Relaxed surfaces of HfRuGa (P-62m)

Miller indices refer to the conventional cell with roughly a = 7.0 Å, c = 3.4 Å. A slab's termination, or an adsorbate's site, needn't be the most stable one. Unless it was free, the lattice is the bulk crystal's, which may come from another functional.

A (11-21) slab (15 Ga, 15 Hf and 15 Ru atoms), relaxed in PBEsol with the first 13 atoms held:
45
Lattice="7.7651 0 0 -1.7125 7.5739 0 0 0 25.8966" pbc="T T F"
Ga 5.329 0.191 11.132
Ga -0.989 5.24 11.132
Ga 2.893 3.621 12.343
Ru 1.35 1.689 12.39
Hf 5.611 7.022 12.816
Ru 5.257 4.056 12.925
Ru 2.796 6.022 12.925
Hf 4.165 1.301 13.317
Hf 0.351 4.349 13.317
Ga 6.776 2.001 13.554
Ga 0.458 7.05 13.554
Ru 2.796 3.499 14.811
Ga 4.34 5.431 14.764
Ga 0.139 0.175 7.329
Ru 4.623 5.785 7.777
Hf 2.492 3.118 8.079
Ru 2.447 0.382 8.3
Ru -0.167 2.471 8.3
Ga 5.234 3.344 8.295
Ga 2.107 5.843 8.295
Hf 5.3 0.583 8.482
Hf -0.6 5.298 8.482
Ga 1.37 1.715 10.03
Ru 5.886 7.366 9.987
Hf 4.128 5.165 10.287
Ru 3.807 2.26 10.42
Ru 1.365 4.211 10.42
Hf 6.596 2.562 10.802
Hf 1.044 6.999 10.802
Hf 0.948 1.186 15.326
Ru 5.97 0.259 15.433
Ru -1.064 5.88 15.433
Hf 5.691 3.174 15.704
Hf 1.84 6.251 15.704
Ga 3.609 1.404 15.947
Ga 0.573 3.83 15.947
Ru 4.284 5.361 17.248
Ru 2.256 0.031 17.625
Ru -0.467 2.207 17.625
Ga 5.84 7.308 17.573
Hf 2.161 2.705 17.907
Hf 4.968 0.34 17.996
Hf -0.764 4.921 17.996
Ga 4.915 3.133 18.418
Ga 1.972 5.485 18.418

A (10-11) slab (12 Ga, 12 Hf and 12 Ru atoms), relaxed in PBEsol with the first 14 atoms held:
36
Lattice="7.0045 0 0 3.5022 6.9304 0 0 0 26.2591" pbc="T T F"
Hf 8.414 3.757 11.006
Ru 9.597 6.362 11.482
Ga 7.004 5.971 11.698
Hf 4.186 1.621 12.187
Ga 7.004 1.621 12.187
Ga 3.502 4.201 12.676
Ru 6.095 3.81 12.892
Hf 4.912 6.415 13.367
Ru 1.819 2.431 13.654
Hf 8.414 5.378 13.94
Ru 6.095 1.053 14.415
Ga 3.502 0.662 14.631
Hf 4.186 3.242 15.12
Ga 7.004 3.242 15.12
Hf 4.578 3.339 7.579
Ru 5.247 5.893 8.058
Hf 1.469 1.827 8.286
Ga 7.085 4.203 8.422
Ru 2.6 4.464 8.642
Ga 10.18 6.84 9.003
Hf 7.452 6.811 9.178
Ru 6.122 2.163 9.884
Ga 3.548 2.505 9.853
Hf 4.928 4.814 10.38
Ru 1.746 0.752 10.641
Ga 3.476 5.851 15.55
Ru 6.084 5.458 15.838
Hf 1.445 1.127 16.3
Ru 8.868 4.098 16.532
Hf 4.904 0.141 16.914
Ru 5.97 2.729 17.303
Ga 3.43 2.4 17.771
Hf 4.418 5.02 17.888
Ga 7.221 4.754 18.213
Ru 2.473 0.053 18.405
Ga 7.291 1.253 18.801

A (11-20) slab (9 Ga, 9 Hf and 9 Ru atoms), relaxed in PBEsol with the first 9 atoms held:
27
Lattice="3.3517 0 0 0 12.1321 0 0 0 24.781" pbc="T T F"
Hf 0 2.441 11.002
Hf 0 9.691 11.002
Ru 1.676 0 11.412
Ru 1.676 4.491 12.186
Ru 1.676 7.641 12.186
Ga 1.676 2.022 13.095
Ga 0 6.066 13.095
Ga 1.676 10.11 13.095
Hf 0 0 13.779
Hf 0 3.789 7.696
Hf 0 8.343 7.696
Ru 1.676 6.066 8.028
Ru 1.676 1.823 8.787
Ru 1.676 10.309 8.787
Ga 0 0 9.319
Ga 1.676 4.096 9.719
Ga 1.676 8.036 9.719
Hf 0 6.066 10.303
Hf 0 3.599 14.588
Hf 0 8.534 14.588
Ru 1.676 6.066 14.965
Ru 1.676 1.554 15.568
Ru 1.676 10.578 15.568
Ga 0 0 16.649
Ga 1.676 3.762 16.895
Hf 0 6.066 16.947
Ga 1.676 8.37 16.895

A (10-10) slab (9 Ga, 9 Hf and 9 Ru atoms), relaxed in PBEsol with the first 13 atoms held:
27
Lattice="3.3517 0 0 0 7.0045 0 0 0 31.623" pbc="T T F"
Ru 1.676 4.412 11.991
Ru 1.676 1.683 13.566
Ga 0 3.502 13.566
Hf 0 6.321 13.566
Ru 1.676 4.412 15.141
Ga 1.676 0 15.588
Hf 0 2.093 16.007
Hf 0 5.595 17.191
Ga 1.676 3.502 17.61
Ru 1.676 0.909 18.057
Ga 0 0 19.632
Hf 0 2.819 19.632
Ru 1.676 5.186 19.632
Ga 0 6.942 7.284
Hf 0 2.941 7.638
Ru 1.676 5.095 7.678
Ru 1.676 0.995 8.945
Ga 1.676 3.518 9.634
Hf 0 5.641 9.832
Hf 0 2.062 11.141
Ga 1.676 6.978 11.511
Ru 1.676 0.945 21.248
Ga 1.676 3.533 21.584
Hf 0 5.638 22.149
Hf 0 2.255 23.257
Ru 1.676 4.408 23.887
Ga 1.676 0.052 23.992

A (20-21) slab (15 Ga, 15 Hf and 15 Ru atoms), relaxed in PBEsol with the first 16 atoms held:
45
Lattice="7.0045 0 0 3.5022 9.0406 0 0 0 25.5591" pbc="T T F"
Ru 1.819 1.243 11.312
Hf 4.912 7.403 11.998
Ga 3.502 5.084 12.062
Hf 4.186 2.485 12.437
Ga 7.004 2.485 12.437
Ru 6.095 4.785 12.393
Ru 6.095 0.186 12.48
Ga 7.004 8.926 12.812
Hf 8.414 6.608 12.876
Ru 1.819 3.728 13.561
Hf 1.409 0.847 14.247
Ga 3.502 7.57 14.311
Ru 6.095 7.27 14.642
Ru 6.095 2.671 14.729
Hf 4.186 4.97 14.686
Ga 7.004 4.97 14.686
Ga 6.932 8.996 7.419
Ga 3.704 6.614 7.637
Hf 4.919 2.228 7.678
Ga 7.092 3.882 8.031
Hf 7.963 6.505 8.091
Ru 9.451 8.835 8.064
Ru 2.634 4.304 8.203
Hf 1.36 1.454 8.462
Ru 5.314 7.799 9.099
Hf 4.883 4.95 9.603
Ga 3.475 2.564 9.849
Ru 6.088 2.266 10.078
Hf 7.724 9.017 10.142
Ru 9.575 6.666 10.191
Ga 3.496 8.974 10.257
Hf 8.385 4.117 10.547
Ga 6.969 6.446 10.593
Ga 3.478 2.367 15.021
Hf 8.401 9.03 15.242
Ru 8.86 6.177 15.841
Hf 1.374 3.5 16.418
Ru 2.637 0.584 16.648
Ga 7.188 1.109 16.8
Ru 5.896 5.03 16.823
Hf 4.238 7.473 16.853
Ga 7.001 7.229 17.243
Hf 4.863 2.486 17.266
Ga 3.477 4.867 17.483
Ru 8.852 8.845 17.683
